Relaxed structures: I4/mmm Ba2PbO4(112) on P42/nmc ZrO2(101)

1 cell of Ba2PbO4(112) on 2 of ZrO2(101), with [1-10] along [10-1]; the film is strained by +3.7% and −1.4% in the plane and −0.7% along its normal. The learned potential PET-MAD placed the film on the substrate, for up to three pairs of terminations. DFT then relaxed up to 6 Å on each side of the interface, with the rest of the substrate held and the rest of the film rigid, and the same atoms of each slab alone.

The interface (14 Ba, 84 O, 7 Pb and 28 Zr atoms), relaxed in r2SCAN+rVV10:
133
Lattice="0 6.3232 0 -7.1917 0 0 0 0 53.76" pbc="T T F"
O -5.413 5.756 7.1
O -1.818 5.756 7.1
O -7.19 2.259 7.316
O -3.594 2.259 7.316
Zr -5.399 1.315 7.93
Zr -1.803 1.315 7.93
Zr -7.173 4.576 8.046
Zr -3.577 4.576 8.046
O -5.387 3.701 8.618
O -1.791 3.701 8.618
O -3.604 0.112 8.877
O -0.009 0.112 8.877
O -5.399 1.537 10.014
O -1.803 1.537 10.014
O -7.187 4.298 10.282
O -3.591 4.298 10.282
Zr -7.19 0.289 10.929
Zr -3.594 0.289 10.929
Zr -5.392 3.415 10.874
Zr -1.796 3.415 10.874
O -5.393 5.743 11.501
O -1.797 5.743 11.501
O -3.597 2.171 11.78
O -0.001 2.171 11.78
O -5.394 3.611 12.964
O -1.798 3.611 12.964
O -3.596 0.022 13.259
O 0 0.022 13.259
Zr -3.596 2.328 13.851
Zr 0 2.328 13.851
Zr -5.394 5.489 13.851
Zr -1.798 5.489 13.851
O -5.394 1.471 14.443
O -1.798 1.471 14.443
O -3.596 4.206 14.738
O 0 4.206 14.738
O -5.394 5.655 15.922
O -1.798 5.655 15.922
O -3.596 2.067 16.216
O 0 2.067 16.216
Zr -5.394 1.211 16.808
Zr -1.798 1.211 16.808
Zr -3.596 4.372 16.808
Zr 0 4.372 16.808
O -5.394 3.516 17.401
O -1.798 3.516 17.401
O -3.596 6.251 17.695
O 0 6.251 17.695
O -5.394 1.377 18.88
O -1.798 1.377 18.88
O -3.596 4.112 19.174
O 0 4.112 19.174
Zr -3.596 0.094 19.766
Zr 0 0.094 19.766
Zr -5.394 3.256 19.766
Zr -1.798 3.256 19.766
O -5.394 5.561 20.358
O -1.798 5.561 20.358
O -3.596 1.973 20.653
O 0 1.973 20.653
O -5.418 3.403 21.848
O -1.768 3.439 21.832
O -7.167 6.129 22.105
O -3.63 6.151 22.149
Zr -3.538 2.115 22.743
Zr -0.05 2.209 22.709
Zr -5.416 5.268 22.65
Zr -1.805 5.332 22.795
O -1.753 1.209 23.141
O -5.431 1.353 23.393
O -3.493 3.961 23.625
O -0.086 4.07 23.685
O -5.265 5.427 24.67
O -1.989 5.559 24.905
O -3.455 1.708 25.024
O -0.125 1.971 25.14
Zr -5.359 1.021 25.465
Zr -3.66 4.355 25.674
Zr -7.151 4.107 25.8
Zr -1.743 1.022 25.915
O -5.295 3.172 26.129
O -7.058 6.09 26.33
O -1.927 3.488 26.567
O -4.103 6.057 26.845
O -1.653 1.1 27.945
O -6.87 3.734 28.052
Ba -6.444 6.304 28.674
Pb -1.433 3.084 28.873
O -3.195 3.309 29.939
Ba -2.926 6.302 29.908
O -0.495 1.809 30.451
O -0.731 4.928 30.465
Ba -5.54 3.337 31.053
O -5.21 6.303 31.105
Pb -0.059 0.138 31.869
Ba -1.754 3.243 32.573
O -2.018 0.317 32.7
O -6.571 1.714 33.202
O -6.733 4.858 33.249
O -4.063 3.355 33.68
Ba -4.282 0.109 33.812
Pb -5.995 3.306 34.59
Ba -0.518 0.18 35.372
O -0.739 3.256 35.494
O -5.37 1.723 35.965
O -5.365 4.887 35.963
O -2.806 0.193 36.43
Ba -3.025 3.271 36.561
Pb -4.738 0.144 37.34
Ba -6.453 3.342 38.121
O -6.673 0.095 38.244
O -4.108 1.725 38.713
O -4.112 4.885 38.715
O -1.549 3.355 39.18
Ba -1.768 0.109 39.311
Pb -3.481 3.306 40.09
Ba -5.196 0.18 40.871
O -5.416 3.256 40.994
O -2.855 1.723 41.465
O -2.851 4.887 41.462
O -0.261 0.117 41.92
Ba -0.522 3.345 42.038
Pb -2.205 0.155 42.843
Ba -3.834 3.304 43.733
O -4.105 0.189 43.838
O -1.572 1.888 44.064
O -1.575 4.973 44.268
Ba -6.476 6.247 44.582
O -6.181 3.496 44.822
Pb -0.748 2.911 45.776
Ba -2.67 6.165 46.318
O -0.444 0.987 46.592
O -2.468 3.636 46.609

The strained slab of I4/mmm Ba2PbO4(112) alone (14 Ba, 28 O and 7 Pb atoms), relaxed in r2SCAN+rVV10:
49
Lattice="0 6.3232 0 -7.1917 0 0 0 0 32" pbc="T T F"
O -1.824 1.008 6.762
O -6.947 3.611 6.782
Ba -6.795 6.165 7.036
Pb -1.485 2.911 7.604
O -3.247 3.475 8.564
Ba -2.969 6.236 8.763
O -0.697 4.935 9.105
O -0.678 1.844 9.287
O -5.351 0.168 9.487
Ba -5.609 3.271 9.614
Pb -0.049 0.126 10.501
Ba -1.727 3.325 11.298
O -1.99 0.109 11.438
O -6.567 1.672 11.887
O -6.599 4.854 11.855
O -4.042 3.34 12.342
Ba -4.261 0.094 12.473
Pb -5.974 3.291 13.252
Ba -0.497 0.165 14.033
O -0.718 3.241 14.155
O -5.348 1.708 14.627
O -5.344 4.872 14.624
O -2.785 0.178 15.091
Ba -3.004 3.256 15.223
Pb -4.717 0.129 16.002
Ba -6.432 3.326 16.783
O -6.652 0.08 16.905
O -4.087 1.71 17.374
O -4.091 4.87 17.376
O -1.528 3.34 17.841
Ba -1.747 0.094 17.973
Pb -3.46 3.291 18.751
Ba -5.175 0.165 19.532
O -5.395 3.241 19.655
O -2.834 1.708 20.126
O -2.83 4.872 20.124
O -0.24 0.102 20.581
Ba -0.501 3.33 20.7
Pb -2.184 0.14 21.505
Ba -3.813 3.288 22.394
O -4.084 0.174 22.5
O -1.551 1.873 22.725
O -1.554 4.958 22.929
Ba -6.455 6.232 23.243
O -6.16 3.481 23.483
Pb -0.727 2.896 24.437
Ba -2.648 6.149 24.98
O -0.423 0.972 25.253
O -2.447 3.62 25.27
